Relaxed structures: F-43m ZrCoBi(110) on I-42d AgGaSe2(101)

3 cells of ZrCoBi(110) on 2 of AgGaSe2(101), with [001] along [010]; the film is strained by −3.0% and −4.6% in the plane and +3.5% along its normal. The learned potential PET-MAD placed the film on the substrate, for up to three pairs of terminations. DFT then relaxed up to 6 Å on each side of the interface, with the rest of the substrate held and the rest of the film rigid, and the same atoms of each slab alone.

The interface (20 Ag, 33 Bi, 33 Co, 20 Ga, 40 Se and 33 Zr atoms), relaxed in r2SCAN+rVV10:
179
Lattice="5.9815 0 0 0 12.4817 0 0 0 64" pbc="T T F"
Se 3.884 0.16 7.185
Se 0.893 6.401 7.185
Ag 2.8 4.954 7.731
Ag 5.791 11.195 7.731
Ag 5.674 1.465 8.518
Ag 2.684 7.706 8.518
Se 4.622 3.883 9.011
Se 1.631 10.124 9.011
Ga 0.081 5.856 9.346
Ga 3.072 12.097 9.346
Se 1.711 1.488 10.12
Se 4.702 7.729 10.12
Ga 2.996 3.444 10.761
Ga 0.005 9.684 10.761
Se 1.492 5.259 11.245
Se 4.483 11.5 11.245
Ag 0 1.016 12.066
Ag 2.991 7.256 12.066
Se 4.302 2.934 12.722
Se 1.311 9.175 12.722
Ag 0 4.853 13.379
Ag 2.991 11.094 13.379
Se 1.495 0.619 14.196
Se 4.486 6.859 14.196
Ga 2.991 2.449 14.691
Ga 0 8.69 14.691
Se 1.679 4.367 15.347
Se 4.67 10.608 15.347
Ga 0 0.045 16.004
Ga 2.991 6.286 16.004
Se 4.486 1.875 16.498
Se 1.495 8.116 16.498
Ag 0 3.882 17.316
Ag 2.991 10.123 17.316
Se 4.302 5.801 17.972
Se 1.311 12.041 17.972
Ag 2.991 1.478 18.629
Ag 0 7.719 18.629
Se 1.495 3.485 19.446
Se 4.486 9.726 19.446
Ga 2.991 5.315 19.941
Ga 0 11.556 19.941
Se 4.67 0.993 20.597
Se 1.679 7.234 20.597
Ga 0 2.912 21.254
Ga 2.991 9.152 21.254
Se 4.486 4.742 21.748
Se 1.495 10.983 21.748
Ag 2.991 0.508 22.566
Ag 0 6.749 22.566
Se 1.311 2.426 23.222
Se 4.302 8.667 23.222
Ag 2.991 4.345 23.878
Ag 0 10.586 23.878
Se 4.486 0.111 24.696
Se 1.495 6.352 24.696
Ga 0 1.941 25.191
Ga 2.991 8.182 25.191
Se 4.67 3.86 25.847
Se 1.679 10.1 25.847
Ga 0 5.778 26.503
Ga 2.991 12.019 26.503
Se 1.495 1.368 26.998
Se 4.486 7.609 26.998
Ag 2.779 3.513 27.629
Ag 5.828 9.737 27.766
Se 1.265 5.41 28.515
Se 4.351 11.771 28.468
Ag 3.157 7.15 29.199
Ag 0.298 1.178 29.461
Se 4.281 3.022 29.73
Se 1.595 9.181 29.718
Ga 5.67 4.85 30.275
Ga 2.936 11.048 30.284
Se 4.853 6.888 31.229
Se 2.003 0.421 31.508
Ga 4.495 1.427 31.66
Se 4.908 10.496 31.71
Ga 0.728 8.498 31.876
Se 0.909 3.905 32.104
Zr 0.134 6.266 33.818
Zr 0.191 2.091 33.934
Co 1.72 0.102 33.965
Co 1.575 8.418 34.005
Zr 0.196 10.596 33.976
Bi 3.154 6.391 34.074
Bi 3.135 10.433 34.094
Bi 3.235 2.255 34.154
Co 1.745 4.317 34.201
Bi 0.256 8.404 36.231
Co 4.715 10.515 36.212
Bi 0.303 0.115 36.281
Zr 3.268 0.112 36.262
Co 4.753 2.175 36.312
Bi 0.275 4.276 36.282
Co 4.709 6.355 36.283
Zr 3.23 8.411 36.318
Zr 3.255 4.297 36.355
Co 1.729 0.1 38.522
Zr 0.263 2.194 38.54
Bi 3.281 2.182 38.544
Co 1.728 4.276 38.549
Zr 0.252 6.356 38.529
Co 1.721 8.436 38.523
Zr 0.255 10.498 38.516
Bi 3.28 10.515 38.53
Bi 3.274 6.359 38.562
Bi 0.285 0.109 40.784
Zr 3.244 0.111 40.785
Co 4.721 2.19 40.785
Bi 0.285 4.269 40.784
Zr 3.244 4.271 40.785
Co 4.721 6.351 40.785
Bi 0.285 8.43 40.784
Zr 3.244 8.432 40.785
Co 4.721 10.511 40.785
Co 1.73 0.11 43.041
Zr 0.253 2.191 43.041
Bi 3.276 2.189 43.04
Co 1.73 4.27 43.041
Bi 3.276 6.349 43.04
Zr 0.253 6.351 43.041
Co 1.73 8.431 43.041
Zr 0.253 10.512 43.041
Bi 3.276 10.51 43.04
Bi 0.285 0.109 45.295
Zr 3.244 0.111 45.297
Co 4.721 2.19 45.297
Bi 0.285 4.269 45.295
Zr 3.244 4.271 45.297
Co 4.721 6.351 45.297
Bi 0.285 8.43 45.295
Zr 3.244 8.432 45.297
Co 4.721 10.511 45.297
Co 1.73 0.11 47.553
Zr 0.253 2.191 47.552
Bi 3.276 2.189 47.551
Co 1.73 4.27 47.553
Bi 3.276 6.349 47.551
Zr 0.253 6.351 47.552
Co 1.73 8.431 47.553
Zr 0.253 10.512 47.552
Bi 3.276 10.51 47.551
Bi 0.285 0.109 49.807
Zr 3.244 0.111 49.808
Co 4.721 2.19 49.808
Bi 0.285 4.269 49.807
Zr 3.244 4.271 49.808
Co 4.721 6.351 49.808
Bi 0.285 8.43 49.807
Zr 3.244 8.432 49.808
Co 4.721 10.511 49.808
Co 1.74 0.109 52.021
Zr 0.268 2.19 52.016
Co 1.74 4.269 52.021
Zr 0.268 6.35 52.016
Co 1.74 8.43 52.021
Zr 0.268 10.511 52.016
Bi 3.292 2.189 52.081
Bi 3.292 6.35 52.081
Bi 3.292 10.511 52.081
Bi 0.267 0.11 54.217
Bi 0.267 4.271 54.217
Bi 0.267 8.431 54.217
Co 4.751 2.189 54.314
Co 4.751 6.349 54.314
Co 4.751 10.51 54.314
Zr 3.24 0.108 54.388
Zr 3.24 4.269 54.388
Zr 3.24 8.43 54.388
Co 1.754 0.108 56.341
Co 1.754 4.268 56.341
Co 1.754 8.429 56.341
Zr 0.301 2.192 56.413
Zr 0.301 6.353 56.413
Zr 0.301 10.513 56.413
Bi 3.334 2.186 56.807
Bi 3.334 6.346 56.807
Bi 3.334 10.507 56.807

The strained slab of F-43m ZrCoBi(110) alone (33 Bi, 33 Co and 33 Zr atoms), relaxed in r2SCAN+rVV10:
99
Lattice="5.9815 0 0 0 12.4817 0 0 0 38.4" pbc="T T F"
Bi 3.26 2.242 7.641
Bi 3.26 6.402 7.641
Bi 3.26 10.563 7.641
Co 1.623 0.162 8.141
Zr 0.211 2.242 8.088
Co 1.623 4.322 8.141
Zr 0.211 6.402 8.088
Co 1.623 8.483 8.141
Zr 0.211 10.563 8.088
Zr 3.044 0.161 10.11
Co 4.588 2.242 10.147
Zr 3.044 4.322 10.11
Co 4.588 6.402 10.147
Zr 3.044 8.482 10.11
Co 4.588 10.563 10.147
Bi 0.081 0.162 10.268
Bi 0.081 4.322 10.268
Bi 0.081 8.483 10.268
Bi 3.127 2.242 12.41
Bi 3.127 6.402 12.41
Bi 3.127 10.563 12.41
Co 1.571 0.161 12.458
Zr 0.105 2.241 12.466
Co 1.571 4.322 12.458
Zr 0.105 6.402 12.466
Co 1.571 8.482 12.458
Zr 0.105 10.562 12.466
Bi 0.128 0.16 14.689
Zr 3.086 0.162 14.69
Co 4.563 2.242 14.69
Bi 0.128 4.321 14.689
Zr 3.086 4.323 14.69
Co 4.563 6.402 14.69
Bi 0.128 8.481 14.689
Zr 3.086 8.483 14.69
Co 4.563 10.563 14.69
Co 1.572 0.162 16.946
Zr 0.095 2.243 16.946
Bi 3.118 2.241 16.944
Co 1.572 4.322 16.946
Zr 0.095 6.403 16.946
Bi 3.118 6.401 16.944
Co 1.572 8.483 16.946
Zr 0.095 10.564 16.946
Bi 3.118 10.562 16.944
Bi 0.128 0.16 19.2
Zr 3.086 0.162 19.201
Co 4.563 2.242 19.201
Bi 0.128 4.321 19.2
Zr 3.086 4.323 19.201
Co 4.563 6.402 19.201
Bi 0.128 8.481 19.2
Zr 3.086 8.483 19.201
Co 4.563 10.563 19.201
Co 1.572 0.162 21.457
Zr 0.095 2.243 21.457
Bi 3.118 2.241 21.456
Co 1.572 4.322 21.457
Zr 0.095 6.403 21.457
Bi 3.118 6.401 21.456
Co 1.572 8.483 21.457
Zr 0.095 10.564 21.457
Bi 3.118 10.562 21.456
Bi 0.128 0.16 23.712
Zr 3.086 0.162 23.713
Co 4.563 2.242 23.713
Bi 0.128 4.321 23.712
Zr 3.086 4.323 23.713
Co 4.563 6.402 23.713
Bi 0.128 8.481 23.712
Zr 3.086 8.483 23.713
Co 4.563 10.563 23.713
Co 1.582 0.16 25.925
Zr 0.11 2.241 25.921
Co 1.582 4.321 25.925
Zr 0.11 6.402 25.921
Co 1.582 8.481 25.925
Zr 0.11 10.563 25.921
Bi 3.135 2.241 25.986
Bi 3.135 6.402 25.986
Bi 3.135 10.562 25.986
Bi 0.109 0.162 28.121
Bi 0.109 4.322 28.121
Bi 0.109 8.483 28.121
Co 4.593 2.241 28.219
Co 4.593 6.401 28.219
Co 4.593 10.562 28.219
Zr 3.082 0.16 28.293
Zr 3.082 4.321 28.293
Zr 3.082 8.481 28.293
Co 1.596 0.159 30.246
Co 1.596 4.32 30.246
Co 1.596 8.48 30.246
Zr 0.143 2.244 30.318
Zr 0.143 6.404 30.318
Zr 0.143 10.565 30.318
Bi 3.176 2.238 30.712
Bi 3.176 6.398 30.712
Bi 3.176 10.559 30.712

The interface (20 Ag, 33 Bi, 33 Co, 20 Ga, 40 Se and 33 Zr atoms), relaxed in r2SCAN+rVV10:
179
Lattice="5.9815 0 0 0 12.4817 0 0 0 64" pbc="T T F"
Se 4.583 3.966 7.14
Se 1.592 10.207 7.14
Se 1.618 1.597 7.96
Se 4.609 7.838 7.96
Ga 5.629 5.726 8.23
Ga 2.638 11.967 8.23
Ga 2.992 3.384 8.815
Ga 0.001 9.625 8.815
Se 1.634 5.357 9.444
Se 4.625 11.598 9.444
Ag 0.161 1.218 10.116
Ag 3.152 7.459 10.116
Se 4.273 2.935 10.835
Se 1.282 9.176 10.835
Ag 0 4.845 11.455
Ag 2.991 11.086 11.455
Se 1.495 0.619 12.31
Se 4.486 6.859 12.31
Ga 2.991 2.449 12.805
Ga 0 8.69 12.805
Se 1.679 4.367 13.461
Se 4.67 10.608 13.461
Ga 0 0.045 14.117
Ga 2.991 6.286 14.117
Se 4.486 1.875 14.612
Se 1.495 8.116 14.612
Ag 0 3.882 15.43
Ag 2.991 10.123 15.43
Se 4.302 5.801 16.086
Se 1.311 12.041 16.086
Ag 2.991 1.478 16.742
Ag 0 7.719 16.742
Se 1.495 3.485 17.56
Se 4.486 9.726 17.56
Ga 2.991 5.315 18.055
Ga 0 11.556 18.055
Se 4.67 0.993 18.711
Se 1.679 7.234 18.711
Ga 0 2.912 19.367
Ga 2.991 9.152 19.367
Se 4.486 4.742 19.862
Se 1.495 10.983 19.862
Ag 2.991 0.508 20.68
Ag 0 6.749 20.68
Se 1.311 2.426 21.336
Se 4.302 8.667 21.336
Ag 2.991 4.345 21.992
Ag 0 10.586 21.992
Se 4.486 0.111 22.81
Se 1.495 6.352 22.81
Ga 0 1.941 23.305
Ga 2.991 8.182 23.305
Se 4.67 3.86 23.961
Se 1.679 10.1 23.961
Ga 0 5.778 24.617
Ga 2.991 12.019 24.617
Se 1.495 1.368 25.112
Se 4.486 7.609 25.112
Ag 2.991 3.374 25.93
Ag 0 9.615 25.93
Se 1.311 5.293 26.586
Se 4.302 11.534 26.586
Ag 5.954 0.963 27.195
Ag 3.026 7.22 27.285
Se 4.504 2.985 28.036
Se 1.503 9.192 28.112
Ga 5.934 4.888 28.538
Ga 3.043 10.998 28.569
Se 1.547 0.368 29.181
Se 4.711 6.791 29.316
Ga 2.78 2.373 29.607
Ga 0.231 8.596 30.116
Se 1.569 4.354 30.263
Se 4.571 10.485 30.383
Ag 3.605 5.947 31.537
Ag 0.392 12.143 31.594
Se 3.772 1.872 31.721
Ag 5.785 3.543 31.929
Se 1.768 7.94 32.02
Ag 3.018 11.704 32.236
Bi 5.145 5.678 33.924
Zr 2.388 1.508 34.019
Bi 5.236 9.809 33.987
Zr 2.161 5.646 34.112
Zr 2.302 9.699 34.111
Co 1.013 11.855 34.133
Bi 5.48 1.37 34.215
Co 0.824 7.662 34.184
Co 0.808 3.561 34.339
Co 3.886 1.443 36.279
Zr 5.371 3.6 36.323
Co 3.809 5.63 36.301
Zr 5.301 7.697 36.313
Bi 2.351 11.856 36.345
Bi 2.363 3.525 36.394
Bi 2.281 7.696 36.389
Co 3.839 9.757 36.382
Zr 5.354 11.771 36.37
Zr 2.338 1.439 38.604
Bi 5.296 1.453 38.577
Co 0.858 3.533 38.606
Zr 2.32 5.612 38.608
Bi 5.276 5.621 38.592
Co 0.851 7.684 38.62
Zr 2.325 9.774 38.608
Bi 5.288 9.752 38.615
Co 0.862 11.85 38.601
Bi 2.3 3.527 40.849
Bi 2.3 7.688 40.849
Bi 2.3 11.848 40.849
Co 3.846 1.448 40.851
Zr 5.323 3.529 40.851
Co 3.846 5.609 40.851
Zr 5.323 7.69 40.851
Co 3.846 9.769 40.851
Zr 5.323 11.85 40.851
Zr 2.333 1.449 43.106
Bi 5.291 1.447 43.105
Co 0.856 3.529 43.107
Zr 2.333 5.609 43.106
Bi 5.291 5.608 43.105
Co 0.856 7.689 43.107
Zr 2.333 9.77 43.106
Bi 5.291 9.768 43.105
Co 0.856 11.85 43.107
Co 3.846 1.448 45.362
Bi 2.3 3.527 45.361
Zr 5.323 3.529 45.362
Co 3.846 5.609 45.362
Bi 2.3 7.688 45.361
Zr 5.323 7.69 45.362
Co 3.846 9.769 45.362
Bi 2.3 11.848 45.361
Zr 5.323 11.85 45.362
Zr 2.333 1.449 47.618
Bi 5.291 1.447 47.617
Co 0.856 3.529 47.618
Zr 2.333 5.609 47.618
Bi 5.291 5.608 47.617
Co 0.856 7.689 47.618
Zr 2.333 9.77 47.618
Bi 5.291 9.768 47.617
Co 0.856 11.85 47.618
Co 3.846 1.448 49.874
Bi 2.3 3.527 49.873
Zr 5.323 3.529 49.874
Co 3.846 5.609 49.874
Bi 2.3 7.688 49.873
Zr 5.323 7.69 49.874
Co 3.846 9.769 49.874
Bi 2.3 11.848 49.873
Zr 5.323 11.85 49.874
Zr 2.317 1.448 52.082
Bi 5.274 1.448 52.147
Co 0.845 3.527 52.086
Zr 2.317 5.609 52.082
Bi 5.274 5.608 52.147
Co 0.845 7.688 52.086
Zr 2.317 9.769 52.082
Bi 5.274 9.769 52.147
Co 0.845 11.848 52.086
Bi 2.318 3.529 54.282
Bi 2.318 7.689 54.282
Bi 2.318 11.85 54.282
Co 3.816 1.447 54.38
Co 3.816 5.608 54.38
Co 3.816 9.768 54.38
Zr 5.327 3.527 54.454
Zr 5.327 7.688 54.454
Zr 5.327 11.848 54.454
Co 0.831 3.526 56.407
Co 0.831 7.687 56.407
Co 0.831 11.847 56.407
Zr 2.285 1.45 56.479
Zr 2.285 5.611 56.479
Zr 2.285 9.771 56.479
Bi 5.233 1.444 56.873
Bi 5.233 5.605 56.873
Bi 5.233 9.765 56.873
